Relaxed crystal structures

Sb2SiO5 (P-421m), relaxed in PBE:
{"group": "P-42_1m", "cell": {"a": 7.087, "c": 8.199}, "sites": [["Si", "2a", 0, 0, 0], ["Sb", "4e", 0.1847, 0.6847, 0.2665], ["O", "2c", 0, 0.5, 0.3486], ["O", "8f", -0.013, 0.1915, 0.1114]]}

AlSbO3 (C2/m), relaxed in PBE:
{"group": "C2/m", "cell": {"a": 4.947, "b": 8.568, "c": 8.477, "beta": 106.85}, "sites": [["Sb", "4i", 0.1229, 0, 0.2474], ["Al", "4g", 0, 0.3333, 0], ["O", "4i", 0.4185, 0, 0.1293], ["O", "8j", 0.8871, 0.1772, 0.1295]]}

Sb3AsO6 (P21), relaxed in PBE:
{"group": "P2_1", "cell": {"a": 5.868, "b": 14.541, "c": 4.614, "beta": 94.45}, "sites": [["Sb", "2a", 0.0126, 0.092, 0.8001], ["Sb", "2a", 0.1141, 0.3386, 0.7711], ["Sb", "2a", 0.5954, 0.1499, 0.2595], ["As", "2a", 0.5132, 0.3862, 0.2898], ["O", "2a", 0.1961, 0.207, 0.831], ["O", "2a", 0.4279, 0.3869, 0.9051], ["O", "2a", 0.7002, 0.1402, 0.8517], ["O", "2a", 0.6829, 0.2829, 0.3177], ["O", "2a", 0.9141, 0.1027, 0.3719], ["O", "2a", 0.2279, 0.3472, 0.3658]]}

Sb5As3O12 (P1), relaxed in PBE:
{"group": "P1", "cell": {"a": 5.765, "b": 8.184, "c": 9.326, "alpha": 67.5, "beta": 94.64, "gamma": 95.46}, "sites": [["Sb", "1a", 0.26, 0.176, 0.9735], ["Sb", "1a", 0.3942, 0.6504, 0.793], ["Sb", "1a", 0.3944, 0.648, 0.2942], ["Sb", "1a", 0.8437, 0.2971, 0.1581], ["Sb", "1a", 0.8658, 0.2858, 0.6583], ["As", "1a", 0.2523, 0.1963, 0.4444], ["As", "1a", 0.8026, 0.7519, 0.0197], ["As", "1a", 0.8078, 0.7389, 0.5253], ["O", "1a", 0.4638, 0.4001, 0.9188], ["O", "1a", 0.454, 0.3906, 0.4001], ["O", "1a", 0.951, 0.2685, 0.9694], ["O", "1a", 0.9796, 0.2811, 0.4588], ["O", "1a", 0.1738, 0.198, 0.7559], ["O", "1a", 0.1645, 0.2102, 0.249], ["O", "1a", 0.717, 0.7528, 0.8296], ["O", "1a", 0.7228, 0.7336, 0.3363], ["O", "1a", 0.9583, 0.5527, 0.0998], ["O", "1a", 0.9697, 0.5429, 0.608], ["O", "1a", 0.509, 0.6742, 0.0859], ["O", "1a", 0.516, 0.6566, 0.5923]]}
